Relaxed point defects in MgSiO3 (Pbcn)

Each is one defect in a periodic cell, named by the atoms that it adds and removes. Nearby atoms may have rearranged, and its site needn't be the most stable one. Unless it was free, the lattice is the bulk crystal's, which may come from another functional.

One interstitial P atom (Mg16O48PSi16, charge -1), loosely relaxed in r2SCAN:
81
Lattice="0 -8.7259 -5.3179 0 8.7259 -5.3179 9.2639 0 -5.3179" pbc="T T T"
Mg 9.263 0.822 -14.542
Mg 9.194 -2.349 -14.403
O 8.139 -0.796 -13.639
Si 6.522 -0.729 -13.619
O 8.115 2.079 -13.491
O 7.837 4.19 -12.324
O 6.027 -0.216 -12.116
Mg 9.183 2.378 -11.825
O 3.241 -0.225 -11.655
Si 7.262 -3.359 -11.558
O 5.657 -3.382 -11.273
Si 7.35 5.018 -11.059
O 8.045 -2.074 -11.007
O 5.755 2.155 -11.015
Si 6.564 0.797 -10.939
O 8.176 0.833 -10.92
O 8.161 6.37 -10.796
P 7.97 -5.095 -10.569
O 3.45 -2.232 -10.256
O 3.647 3.52 -10.251
Si 2.679 -0.844 -10.193
O 1.069 -0.888 -10.125
O 7.902 3.896 -10
Mg 4.693 -3.525 -9.381
O 6.031 0.275 -9.433
Mg 9.18 -2.251 -9.31
Mg 4.669 2.069 -9.294
Mg 4.614 5.208 -9.328
O 8.317 -4.031 -9.214
Mg 9.258 0.867 -9.194
O 3.242 0.103 -8.976
Si 7.385 3.608 -8.507
O 5.737 -5.156 -8.447
Si 7.383 -5.216 -8.445
O 5.765 -2.184 -8.392
O 5.764 3.543 -8.409
O 5.619 6.693 -8.419
Si 6.549 -0.809 -8.297
O 8.163 -0.8 -8.316
O 8.178 2.299 -8.037
O 7.793 5.074 -7.814
O 3.477 2.201 -7.655
O 3.53 -6.607 -7.645
Si 1.97 -3.593 -7.575
O 3.585 -3.568 -7.596
Si 2.7 0.81 -7.569
Si 1.9 5.08 -7.627
O 3.513 5.178 -7.567
O 1.182 -2.205 -7.471
O 1.089 0.83 -7.476
O 6.027 -0.349 -6.782
Mg 4.679 -5.22 -6.692
Mg 4.656 -2.119 -6.66
Mg 4.62 3.552 -6.694
Mg 4.478 6.74 -6.712
Mg 0.015 -0.774 -6.592
Mg 0.162 -6.599 -6.517
Mg 9.238 -0.992 -6.54
O 1.517 -4.688 -6.429
O 1.379 4.103 -6.395
O 3.245 -0.129 -6.33
O 5.669 2.07 -5.841
O 5.737 -3.554 -5.726
O 8.176 0.655 -5.679
Si 6.557 0.757 -5.665
Si 2.037 -5.269 -4.951
O 3.439 -2.243 -5.03
O 1.378 -6.729 -4.901
O 1.078 -0.816 -4.852
Si 2.692 -0.837 -4.936
Si 1.931 3.573 -4.915
O 3.552 3.555 -4.912
O 1.168 2.175 -4.837
O 6.03 0.347 -4.135
Mg 4.676 2.091 -4.026
O 1.526 -4.315 -3.748
O 3.267 0.044 -3.674
O 1.389 4.601 -3.736
O 1.086 -2.272 -2.302
Si 2.741 0.733 -2.269
O 1.127 0.729 -2.205

One interstitial P atom (Mg16O48PSi16, charge +1), loosely relaxed in r2SCAN:
81
Lattice="0 -8.7259 -5.3179 0 8.7259 -5.3179 9.2639 0 -5.3179" pbc="T T T"
Si 6.592 -0.859 -13.8
O 8.201 -0.813 -13.724
O 7.915 2.212 -13.741
O 5.996 0.175 -12.612
O 7.869 -4.528 -12.216
O 7.929 4.198 -12.179
Mg 9.234 -6.458 -11.968
Mg 9.137 2.309 -11.989
Mg 9.251 -0.793 -11.944
O 3.267 0.093 -11.468
O 8.048 -2.114 -11.057
Si 6.494 0.812 -11.147
O 8.104 0.799 -11.128
O 5.702 -3.581 -11.025
Si 7.324 -3.529 -11.033
O 5.713 2.198 -11.008
Si 7.339 5.164 -10.957
O 8.127 6.545 -10.949
O 3.508 -2.142 -10.294
O 1.12 -0.812 -10.17
Si 2.732 -0.751 -10.153
O 3.494 3.478 -10.233
O 5.951 -0.021 -9.828
O 7.91 -4.043 -9.538
O 7.84 4.518 -9.527
Mg 4.623 -3.486 -9.278
Mg 0.041 -2.265 -9.275
Mg 9.232 -2.27 -9.33
Mg 0.015 0.814 -9.317
Mg 9.172 0.845 -9.31
Mg 4.568 2.036 -9.273
Mg 4.625 5.151 -9.294
Mg 5.843 -6.954 -8.938
O 3.264 0.151 -8.886
Si 6.517 -0.809 -8.49
O 8.131 -0.829 -8.453
O 5.682 3.526 -8.386
O 5.749 -5.049 -8.334
Si 7.365 -4.985 -8.328
O 5.753 -2.195 -8.299
O 8.012 2.117 -8.275
Si 7.299 3.54 -8.323
O 5.804 6.506 -8.268
O 3.355 -6.585 -7.785
O 3.516 -3.565 -7.568
Si 1.901 -3.514 -7.584
Si 1.918 5.177 -7.65
O 3.529 5.151 -7.567
O 1.168 -2.108 -7.527
Si 2.712 0.786 -7.45
O 1.086 0.882 -7.49
O 3.53 2.158 -7.453
O 5.977 0.018 -7.161
Mg 4.586 6.564 -6.665
Mg 4.602 -5.15 -6.636
Mg 4.586 -2.075 -6.633
Mg 9.253 -0.875 -6.649
Mg 4.733 3.469 -6.587
O 1.372 -4.587 -6.452
O 1.362 4.185 -6.469
O 3.247 -0.24 -6.262
Si 6.654 0.773 -5.894
O 8.258 0.706 -5.802
O 5.723 -3.536 -5.722
O 6.107 2.256 -5.668
Si 1.88 -5.157 -4.968
O 3.408 -2.339 -4.988
Si 1.685 3.667 -4.954
O 1.058 -6.519 -4.929
O 1.066 -0.787 -4.863
O 0.705 2.428 -4.896
Si 2.681 -0.923 -4.835
O 3.375 3.632 -4.814
O 6.111 -0.051 -4.524
P 3.535 1.975 -4.252
O 1.371 -4.132 -3.789
O 1.317 4.735 -3.765
O 3.231 -0.348 -3.37
O 1.13 -2.165 -2.302
Si 2.636 0.66 -2.209
O 1.043 0.78 -2.245

One interstitial P atom (Mg16O48PSi16, charge +3), loosely relaxed in r2SCAN:
81
Lattice="0 -8.7259 -5.3179 0 8.7259 -5.3179 9.2639 0 -5.3179" pbc="T T T"
O 8.147 -0.848 -13.672
Si 6.52 -0.831 -13.599
O 7.843 -4.061 -12.421
O 7.901 4.017 -12.274
O 6.014 -0.225 -12.15
Mg 9.249 -0.797 -11.892
O 3.253 -0.264 -11.691
O 5.672 -3.502 -11.057
Si 7.273 -3.339 -11.075
O 8.151 0.933 -11.062
Si 7.349 5.085 -11.062
O 8.116 6.487 -11.065
Si 6.526 0.804 -10.977
O 5.696 2.155 -11.029
O 8.005 -1.937 -10.913
P 8.565 -6.294 -10.579
O 3.421 -2.257 -10.224
O 1.06 -0.9 -10.207
Si 2.685 -0.856 -10.229
O 3.479 3.405 -10.202
O 7.949 4.46 -9.659
O 7.806 -3.945 -9.563
O 6.044 0.256 -9.469
Mg 4.637 -3.508 -9.298
Mg 9.205 -2.249 -9.281
Mg 9.16 0.742 -9.264
Mg 4.678 2.041 -9.26
Mg 4.648 5.159 -9.295
Mg 9.162 6.317 -9.269
Mg 0.152 0.488 -9.123
O 3.14 0.198 -9.048
O 8.139 -6.384 -8.932
O 5.694 -5.213 -8.403
Si 7.277 -5.017 -8.446
O 5.774 3.525 -8.394
O 5.788 -2.195 -8.332
Si 6.556 -0.806 -8.316
O 8.169 -0.788 -8.331
Si 7.384 3.656 -8.32
O 5.725 6.528 -8.34
O 8.276 2.323 -8.192
O 3.273 -6.533 -7.626
O 1.147 -2.097 -7.59
Si 1.909 5.093 -7.6
O 3.516 5.111 -7.566
O 3.58 -3.525 -7.524
Si 1.986 -3.436 -7.54
Si 2.731 0.798 -7.546
O 1.093 0.934 -7.453
O 3.562 2.149 -7.549
O 6.046 -0.26 -6.811
Mg 4.539 6.629 -6.656
Mg 4.588 -5.236 -6.639
Mg 4.677 -2.101 -6.606
Mg 4.677 3.542 -6.646
O 1.418 -4.529 -6.395
O 3.242 -0.237 -6.377
Mg 0.066 2.404 -6.426
O 1.372 4.125 -6.344
O 5.735 -3.623 -5.757
O 5.833 2.191 -5.652
Si 6.456 0.736 -5.617
O 8.163 0.837 -5.543
O 0.933 -6.562 -4.979
O 3.431 -2.283 -4.959
Si 1.903 -5.153 -4.942
Si 2.702 -0.861 -4.927
O 1.084 -0.808 -4.863
Si 1.99 3.611 -4.901
O 3.584 3.556 -4.884
O 1.159 2.243 -4.679
O 5.995 0.207 -4.144
Mg 4.576 2.052 -3.972
O 1.316 -4.326 -3.682
O 3.302 0.112 -3.724
O 1.422 4.516 -3.613
Mg 0.931 2.714 -2.523
O 1.138 -2.245 -2.325
Si 2.715 0.671 -2.285
O 1.099 0.718 -2.246
Mg 0.058 -0.916 -1.347

One interstitial P atom (Mg16O48PSi16, charge +5), loosely relaxed in r2SCAN:
81
Lattice="0 -8.7259 -5.3179 0 8.7259 -5.3179 9.2639 0 -5.3179" pbc="T T T"
Si 6.647 -0.912 -13.819
O 8.003 2.028 -13.758
O 8.235 -0.852 -13.737
O 7.754 -4.093 -12.371
O 5.955 -0.448 -12.388
O 7.838 4.224 -12.428
Mg 9.034 2.158 -12.117
Mg 4.628 -2.004 -11.964
Mg 9.215 -0.811 -11.948
O 3.308 -0.442 -11.542
Si 6.452 0.505 -11.075
O 8.05 0.702 -11.086
O 8.068 6.586 -11.143
O 5.677 -3.358 -10.951
Si 7.308 -3.428 -10.955
O 5.645 1.873 -10.947
O 8.085 -2.053 -10.827
O 1.027 -0.854 -10.196
O 3.563 3.484 -10.229
O 3.096 -2.529 -10.079
Si 2.615 -0.913 -10.114
O 7.858 -4.358 -9.74
O 5.946 -0.379 -9.742
O 8.089 4.503 -9.55
Mg 4.426 5.112 -9.492
Mg 0.001 0.769 -9.307
Mg 4.663 2.103 -9.272
Mg 9.26 6.459 -9.309
Mg 4.843 -3.614 -9.126
O 3.255 -0.127 -8.854
Si 7.32 -5.269 -8.503
O 5.653 3.683 -8.462
O 6.17 6.198 -8.55
O 5.705 -5.241 -8.388
Si 6.673 -0.839 -8.373
O 8.244 -0.633 -8.382
Si 6.875 4.68 -8.382
O 8.777 2.574 -8.218
O 6.304 -2.426 -7.979
O 3.623 -6.855 -7.676
Si 1.957 5.292 -7.66
O 3.589 5.364 -7.667
O 3.525 2.126 -7.648
O 3.597 -3.449 -7.543
O 1.189 -2.145 -7.473
O 1.1 0.813 -7.482
Si 2.714 0.754 -7.533
O 5.956 -0.133 -7.065
Si 2.185 -3.178 -6.793
Mg 4.633 -5.454 -6.65
Mg 4.629 -1.851 -6.653
Mg 4.634 3.463 -6.652
Mg 0.234 -6.568 -6.497
Si 7.078 -3.176 -6.51
O 1.431 -4.507 -6.191
O 3.31 -0.131 -6.228
O 1.514 4.62 -6.246
O 5.665 -3.452 -5.764
Si 6.553 0.756 -5.764
O 8.167 0.813 -5.815
O 5.745 2.13 -5.655
O 2.959 -2.428 -5.324
O 0.486 2.57 -5.075
O 1.268 -6.702 -4.858
Si 2.592 -0.842 -4.924
O 1.021 -0.636 -4.914
Si 2.395 4.676 -4.919
Si 1.948 -5.272 -4.796
O 3.619 3.684 -4.84
O 6.008 -0.117 -4.439
Mg 0.001 -2.159 -3.988
Mg 0.001 0.785 -3.99
Mg 4.609 2.105 -4.03
P 0.003 3.474 -3.987
O 1.189 4.494 -3.745
O 1.408 -4.359 -3.562
O 3.318 -0.392 -3.551
O 1.178 -2.059 -2.464
Si 2.814 0.505 -2.225
O 1.215 0.703 -2.216
Mg 0.049 -0.811 -1.349

One interstitial P atom (Mg16O48PSi16, charge -2, atomic moments summing to 0.5 μB), loosely relaxed in r2SCAN:
81
Lattice="0 -8.7259 -5.3179 0 8.7259 -5.3179 9.2639 0 -5.3179" pbc="T T T"
O 8.146 -0.86 -13.68
Si 6.536 -0.755 -13.648
O 8.142 2 -13.595
O 7.8 -3.675 -12.842
O 6.038 -0.264 -12.139
Mg 9.257 -0.896 -11.912
Mg 9.225 2.177 -11.91
O 7.73 3.479 -11.841
O 3.246 -0.213 -11.693
Si 7.482 5.102 -11.427
Si 7.289 -3.384 -11.317
O 5.664 -3.449 -11.204
O 5.628 2.082 -11.08
O 8.183 6.545 -11.093
Si 6.544 0.797 -10.978
O 8.159 0.765 -10.964
O 8.005 -2.046 -10.806
P 8.095 -5.053 -10.341
O 3.428 -2.272 -10.343
O 3.622 3.581 -10.253
O 1.08 -0.871 -10.175
Si 2.688 -0.866 -10.248
O 7.985 4.597 -9.825
Mg 4.7 -3.52 -9.368
O 6.042 0.37 -9.438
Mg 4.73 5.207 -9.437
Mg 0.051 0.779 -9.28
Mg 4.695 2.101 -9.333
Mg 9.089 6.307 -9.285
Mg 9.248 0.892 -9.249
Mg 9.054 -2.307 -9.107
O 3.261 0.045 -9.011
O 5.62 -2.012 -8.464
O 5.817 3.59 -8.501
Si 7.443 3.801 -8.542
O 5.633 6.669 -8.454
O 5.781 -5.179 -8.43
Si 6.532 -0.726 -8.307
O 8.151 -0.674 -8.33
Si 7.452 -5.19 -8.224
O 8.269 2.453 -8.227
O 7.847 -3.51 -7.926
O 3.53 -6.587 -7.687
O 3.552 2.13 -7.666
Si 1.948 5.122 -7.67
O 3.563 5.126 -7.654
Si 1.945 -3.615 -7.644
O 3.56 -3.566 -7.625
O 1.124 -2.25 -7.576
Si 2.744 0.747 -7.604
O 1.131 0.766 -7.526
O 6.017 -0.238 -6.802
Mg 4.705 -5.187 -6.714
Mg 4.64 -2.089 -6.703
Mg 4.68 3.542 -6.734
Mg 4.518 6.681 -6.748
Mg 0.113 -6.512 -6.583
O 1.479 -4.687 -6.47
O 1.421 4.139 -6.453
O 3.255 -0.193 -6.356
O 5.811 -3.517 -5.921
O 5.805 2.177 -5.777
O 8.219 0.721 -5.727
Si 6.607 0.798 -5.668
Si 2.01 -5.224 -4.977
O 3.463 -2.264 -5.038
O 1.195 2.138 -4.955
Si 1.957 3.542 -4.995
O 3.579 3.517 -4.968
O 1.395 -6.702 -4.933
O 1.073 -0.866 -4.866
Si 2.684 -0.875 -4.942
O 6.051 0.33 -4.164
Mg 4.733 2.121 -4.014
O 1.415 -4.248 -3.787
O 1.43 4.524 -3.788
O 3.259 0.039 -3.7
O 1.225 -2.181 -2.322
Si 2.747 0.753 -2.302
O 1.129 0.788 -2.24
Mg 0.045 -0.867 -1.308

One interstitial P atom (Mg16O48PSi16, atomic moments summing to 0.6 μB), loosely relaxed in r2SCAN:
81
Lattice="0 -8.7259 -5.3179 0 8.7259 -5.3179 9.2639 0 -5.3179" pbc="T T T"
Mg 9.261 0.843 -14.51
Mg 9.225 -2.294 -14.379
Si 6.535 -0.719 -13.592
O 8.156 -0.734 -13.601
O 8.169 2.239 -13.419
O 6.032 -0.2 -12.1
Si 7.253 -3.312 -11.735
O 3.257 -0.247 -11.654
O 5.681 -3.414 -11.3
O 8.067 -2.111 -11.064
O 5.758 2.172 -11.021
Si 7.331 5.127 -11.037
Si 6.571 0.813 -10.929
O 8.189 0.828 -10.913
P 7.961 -5.104 -10.818
O 8.104 6.465 -10.669
O 3.441 -2.253 -10.257
Si 2.686 -0.854 -10.192
O 3.602 3.522 -10.205
O 7.886 3.843 -10.161
O 1.077 -0.874 -10.114
O 8.068 -4.19 -9.445
Mg 4.684 -3.525 -9.377
O 6.042 0.303 -9.42
Mg 9.142 -2.339 -9.297
Mg 4.668 2.061 -9.292
Mg 4.615 5.207 -9.311
O 3.254 0.102 -8.984
Si 7.421 3.601 -8.622
O 5.77 -5.186 -8.434
O 5.72 -2.163 -8.392
O 5.804 3.536 -8.435
O 5.655 6.678 -8.368
Si 7.376 -5.111 -8.257
Si 6.53 -0.804 -8.292
O 8.146 -0.844 -8.318
O 8.244 2.341 -8.078
O 7.821 5.107 -7.976
O 3.515 -6.617 -7.626
Si 1.963 -3.607 -7.569
O 3.579 -3.608 -7.576
Si 2.729 0.781 -7.562
O 3.517 2.166 -7.622
Si 1.874 5.063 -7.604
O 3.49 5.147 -7.576
O 1.205 -2.204 -7.466
O 1.112 0.823 -7.465
O 7.869 -4.07 -7.146
O 6.02 -0.324 -6.778
Mg 4.63 -5.226 -6.663
Mg 4.614 -2.111 -6.656
Mg 4.641 3.535 -6.694
Mg 4.457 6.716 -6.702
Mg 0.043 -0.785 -6.573
Mg 0.196 -6.685 -6.542
Mg 9.226 -1.011 -6.519
Mg 0.048 2.289 -6.45
O 1.47 -4.681 -6.409
O 1.378 4.046 -6.385
O 3.245 -0.186 -6.333
O 5.733 2.107 -5.778
O 5.716 -3.544 -5.711
O 8.188 0.651 -5.666
Si 6.571 0.746 -5.649
O 3.432 -2.269 -4.997
O 1.313 -6.697 -4.876
Si 1.993 -5.247 -4.926
Si 2.687 -0.864 -4.92
Si 1.956 3.552 -4.891
O 3.578 3.553 -4.896
O 1.071 -0.858 -4.825
O 1.228 2.134 -4.796
O 6.04 0.342 -4.119
Mg 4.661 2.059 -4.002
Mg 0.017 0.809 -3.874
O 1.408 -4.281 -3.743
O 3.283 0.045 -3.684
O 1.391 4.584 -3.729
O 1.053 -2.298 -2.258
Si 2.753 0.706 -2.268
O 1.139 0.667 -2.204

One interstitial P atom (Mg16O48PSi16, charge +2, atomic moments summing to 0.6 μB), loosely relaxed in r2SCAN:
81
Lattice="0 -8.7259 -5.3179 0 8.7259 -5.3179 9.2639 0 -5.3179" pbc="T T T"
Mg 9.259 0.648 -14.859
O 8.228 -0.829 -13.752
Si 6.604 -0.85 -13.708
O 8.267 2.164 -13.707
O 7.903 -4.64 -12.227
O 6.042 -0.261 -12.24
O 7.829 4.182 -12.216
Mg 4.707 -2.109 -11.98
Mg 9.227 -0.893 -11.955
O 3.282 -0.267 -11.791
O 5.75 -3.615 -11.064
Si 7.357 -3.628 -11.022
O 8.137 -2.245 -11.024
Si 6.556 0.664 -10.995
O 8.176 0.701 -10.991
O 5.981 2.175 -10.972
Si 7.288 5.236 -11.037
O 8.128 6.572 -10.981
Mg 8.41 2.685 -10.644
O 3.563 -2.205 -10.268
O 1.135 -0.87 -10.281
Si 2.756 -0.844 -10.332
O 3.56 3.487 -10.22
O 7.848 4.441 -9.657
O 7.923 -4.245 -9.577
O 5.966 0.086 -9.564
Mg 4.638 -3.576 -9.315
Mg 4.661 2.056 -9.318
Mg 4.619 5.187 -9.318
O 3.245 0.199 -9.139
O 8.126 2.185 -8.551
O 5.766 -5.312 -8.414
Si 7.344 -5.148 -8.36
Si 6.566 -0.89 -8.365
O 8.182 -0.867 -8.427
O 5.699 3.524 -8.388
O 5.871 6.464 -8.387
O 5.845 -2.31 -8.338
Si 7.296 3.549 -8.341
Si 2.782 0.749 -7.672
O 1.074 0.799 -7.672
O 3.556 -6.591 -7.581
O 3.566 -3.584 -7.553
Si 1.952 -3.546 -7.552
O 1.209 -2.129 -7.583
O 3.451 2.179 -7.624
O 3.594 5.191 -7.569
Si 1.981 5.253 -7.584
P 0.447 2.355 -7.511
O 5.999 -0.28 -6.916
Mg 0.047 -6.399 -6.703
Mg 4.626 -2.101 -6.675
Mg 4.655 -5.242 -6.648
Mg 4.602 3.518 -6.638
O 3.211 -0.242 -6.47
O 1.394 -4.545 -6.364
O 1.464 4.513 -6.219
O 8.153 0.826 -5.858
O 5.693 -3.553 -5.751
Si 6.533 0.752 -5.746
O 5.728 2.124 -5.742
O 3.511 -2.19 -4.964
Si 2.716 -0.818 -4.978
O 1.113 -6.548 -4.926
Si 1.94 -5.169 -4.921
O 1.103 -0.836 -4.939
O 1.086 2.279 -4.879
O 3.542 3.523 -4.866
Si 1.933 3.646 -4.903
O 6.076 0.172 -4.25
Mg 0.056 -2.345 -4.034
Mg 0.107 0.67 -3.96
Mg 4.608 2.007 -4.022
Mg 0.115 6.39 -4.007
O 3.236 0.233 -3.818
O 1.442 -4.133 -3.724
O 1.363 4.583 -3.666
O 1.212 -2.083 -2.385
Si 2.742 0.772 -2.313
O 1.122 0.827 -2.233
Mg 0.02 -0.87 -1.39

One interstitial P atom (Mg16O48PSi16, charge +4, atomic moments summing to 0.7 μB), loosely relaxed in r2SCAN:
81
Lattice="0 -8.7259 -5.3179 0 8.7259 -5.3179 9.2639 0 -5.3179" pbc="T T T"
Mg 9.208 0.86 -14.627
Si 6.614 -0.924 -13.71
O 8.208 -0.789 -13.699
O 7.931 2.227 -13.678
O 6.055 -0.131 -12.335
O 7.812 -4.524 -12.189
O 7.982 4.266 -12.187
Mg 9.236 -0.762 -11.952
O 3.299 -0.318 -11.612
O 5.698 2.147 -11.389
Si 7.274 -3.478 -11.05
O 7.955 -2.043 -11.071
Si 6.589 0.846 -11.084
O 8.206 0.967 -11.056
O 5.637 -3.513 -11.045
Si 7.343 5.24 -10.989
O 8.035 6.661 -10.96
O 3.056 -2.517 -10.324
O 3.562 3.432 -10.26
O 0.979 -0.854 -10.227
Si 2.559 -0.876 -10.208
O 5.989 0.375 -9.61
O 7.864 -3.992 -9.547
O 7.881 4.641 -9.54
Mg 9.062 -2.208 -9.33
Mg 9.25 0.788 -9.276
Mg 4.665 2.021 -9.339
Mg 4.617 5.141 -9.346
Mg 4.842 -3.522 -9.201
Mg 9.163 6.438 -9.208
O 3.21 -0.1 -8.954
O 5.785 3.453 -8.46
Mg 5.722 -7.008 -8.363
O 5.656 -1.999 -8.392
O 8.081 -0.719 -8.399
Si 6.471 -0.628 -8.363
O 8.304 2.279 -8.402
Si 7.404 3.594 -8.365
O 5.827 6.428 -8.355
O 5.773 -5.011 -8.294
Si 7.398 -4.974 -8.325
O 3.489 -6.829 -8.189
Si 1.883 5.168 -7.73
O 3.517 -3.575 -7.625
Si 2.712 0.696 -7.555
O 3.573 2.048 -7.599
O 3.507 5.16 -7.595
Si 1.896 -3.507 -7.476
O 1.144 -2.115 -7.482
O 1.097 0.893 -7.524
O 5.913 0.006 -6.944
Mg 4.626 6.619 -6.788
Mg 4.571 -2 -6.671
Mg 9.156 -0.836 -6.655
Mg 0.037 2.408 -6.691
Mg 4.751 3.452 -6.718
Mg 0.026 -6.453 -6.646
Mg 4.668 -4.966 -6.588
O 1.399 -4.642 -6.403
O 3.193 -0.294 -6.309
O 1.42 4.327 -6.326
O 5.725 -3.484 -5.762
Si 6.469 0.85 -5.659
O 8.081 0.92 -5.741
O 5.633 2.217 -5.392
O 3.28 -2.498 -5.114
O 1.189 -6.682 -4.988
Si 2.58 -1.075 -4.964
Si 2.208 4.764 -4.99
Si 1.938 -5.279 -4.947
O 0.987 -0.844 -4.892
O 3.481 3.682 -4.784
O 1.673 1.956 -4.739
P 3.137 2.127 -4.474
O 6.037 0.076 -4.243
O 1.357 -4.404 -3.69
O 1.298 4.707 -3.688
O 3.202 -0.461 -3.565
O 1.06 -2.197 -2.403
Si 2.667 0.406 -2.327
O 1.118 0.717 -2.207

One interstitial N atom (Mg16NO48Si16, charge -3), loosely relaxed in r2SCAN:
81
Lattice="0 -8.7259 -5.3179 0 8.7259 -5.3179 9.2639 0 -5.3179" pbc="T T T"
O 8.155 -0.873 -13.694
Si 6.547 -0.669 -13.678
O 8.196 2.045 -13.628
O 7.89 -4.063 -12.626
O 7.843 3.955 -12.288
O 6.04 -0.263 -12.115
Mg 4.763 -2.101 -11.963
Mg 9.2 -0.916 -11.914
Mg 9.127 2.327 -11.948
Mg 9.143 -6.473 -11.74
O 3.214 -0.156 -11.691
Si 7.376 4.999 -11.165
O 5.749 -3.582 -11.077
Si 7.415 -3.842 -10.985
O 8.153 -2.305 -11.006
O 8.137 0.816 -10.972
O 5.708 2.149 -11.02
O 8.195 6.374 -11.033
Si 6.526 0.79 -10.941
N 7.485 -5.703 -10.605
O 3.58 -2.171 -10.291
O 3.59 3.589 -10.256
O 1.117 -0.935 -10.18
Si 2.725 -0.831 -10.25
O 7.869 4.283 -9.766
O 5.996 0.304 -9.444
O 7.851 -3.807 -9.252
Mg 4.748 -3.508 -9.295
Mg 9.11 -2.261 -9.281
Mg 0.039 0.75 -9.274
Mg 4.622 2.104 -9.294
Mg 4.654 5.231 -9.35
Mg 9.221 0.891 -9.231
Mg 9.178 6.322 -9.233
O 3.224 0.154 -9.026
Si 7.391 -5.343 -8.788
O 5.732 -5.25 -8.493
O 5.672 6.721 -8.485
O 8.154 -0.75 -8.372
O 5.701 3.567 -8.407
Si 7.335 3.603 -8.389
O 5.693 -2.03 -8.283
Si 6.542 -0.674 -8.204
O 8.065 2.191 -8.171
O 3.339 2.263 -7.714
O 3.457 -6.523 -7.597
Si 1.926 -3.561 -7.572
O 3.544 -3.545 -7.562
O 1.182 -2.157 -7.553
Si 2.665 0.818 -7.6
Si 1.922 5.191 -7.636
O 3.544 5.226 -7.578
O 1.061 0.777 -7.496
O 6.139 -0.069 -6.758
Mg 4.713 -5.193 -6.72
Mg 4.651 -2.012 -6.606
Mg 9.212 -0.888 -6.598
Mg 4.563 3.565 -6.641
O 1.396 -4.583 -6.383
O 3.227 -0.151 -6.387
O 1.38 4.269 -6.387
O 5.745 -3.549 -5.798
O 5.227 1.97 -5.814
O 8.248 0.619 -5.659
Si 6.681 1.252 -5.597
O 3.451 -2.166 -4.971
O 1.29 -6.636 -4.916
Si 1.976 -5.198 -4.943
O 1.059 -0.781 -4.872
Si 2.669 -0.771 -4.946
O 1.059 2.253 -4.937
Si 1.856 3.637 -4.937
O 3.455 3.627 -4.859
O 6.126 0.532 -4.068
Mg 4.531 2.072 -4.011
O 1.434 -4.232 -3.734
O 3.203 0.2 -3.719
O 1.321 4.612 -3.715
O 1.142 -2.145 -2.355
Si 2.669 0.819 -2.259
O 1.063 0.851 -2.206

One interstitial N atom (Mg16NO48Si16, charge -1), loosely relaxed in r2SCAN:
81
Lattice="0 -8.7259 -5.3179 0 8.7259 -5.3179 9.2639 0 -5.3179" pbc="T T T"
Mg 9.261 0.863 -14.661
O 8.2 -0.787 -13.765
Si 6.574 -0.687 -13.791
O 8.178 2.224 -13.689
O 6.031 -0.072 -12.349
O 7.909 -4.527 -12.213
O 7.93 4.162 -12.194
Mg 4.701 -1.978 -11.984
O 3.287 -0.198 -11.754
O 5.762 -3.483 -11.079
O 8.201 0.796 -11.115
Si 7.375 -3.523 -11.012
O 8.183 -2.157 -11.042
Si 6.579 0.763 -11.046
Si 7.399 5.162 -10.994
O 8.206 6.531 -11.001
O 5.835 2.18 -10.927
O 3.526 -2.161 -10.269
Si 2.756 -0.768 -10.278
O 1.14 -0.786 -10.233
O 3.585 3.553 -10.225
O 5.999 -0.093 -9.779
O 7.912 -4.119 -9.549
O 7.942 4.568 -9.527
Mg 4.704 -3.464 -9.302
Mg 9.259 -2.254 -9.311
Mg 4.648 5.265 -9.322
Mg 4.762 2.12 -9.222
O 3.279 0.246 -9.085
O 5.775 -5.154 -8.389
Si 7.386 -5.125 -8.351
O 5.865 -2.178 -8.354
O 8.206 -0.818 -8.397
N 7.908 2.049 -8.366
O 5.693 3.732 -8.386
O 5.781 6.647 -8.428
Si 6.569 -0.693 -8.32
Si 7.297 3.631 -8.339
O 6.766 1.257 -7.835
O 3.579 -6.549 -7.629
Si 1.98 -3.531 -7.622
O 3.592 -3.529 -7.569
O 1.191 -2.144 -7.616
O 1.109 0.869 -7.591
Si 2.723 0.854 -7.639
O 3.507 2.243 -7.623
Si 1.955 5.198 -7.627
O 3.566 5.265 -7.562
Mg 0.038 -6.448 -6.66
Mg 4.747 -2.095 -6.658
Mg 0.019 -0.806 -6.684
O 5.951 -0.464 -6.714
Mg 0.003 2.305 -6.654
Mg 4.698 -5.22 -6.632
Mg 4.631 3.602 -6.641
O 1.441 -4.545 -6.436
O 3.229 -0.121 -6.426
O 1.439 4.184 -6.431
Si 6.577 0.885 -5.934
O 8.216 0.831 -5.769
O 5.786 -3.57 -5.725
O 5.773 2.273 -5.714
O 1.171 -6.521 -4.968
Si 1.973 -5.143 -4.969
O 3.507 -2.173 -5.021
Si 2.735 -0.779 -4.996
Si 1.949 3.596 -4.957
O 1.118 -0.801 -4.918
O 1.108 2.237 -4.931
O 3.56 3.554 -4.89
O 6.088 0.351 -4.312
Mg 0.016 0.803 -4.018
Mg 4.745 2.067 -4.014
Mg 0.051 6.473 -3.996
O 1.44 -4.138 -3.772
O 3.277 0.185 -3.775
O 1.427 4.612 -3.767
O 1.152 -2.156 -2.307
Si 2.77 0.806 -2.323
O 1.155 0.855 -2.271
Mg 0.012 -0.813 -1.339
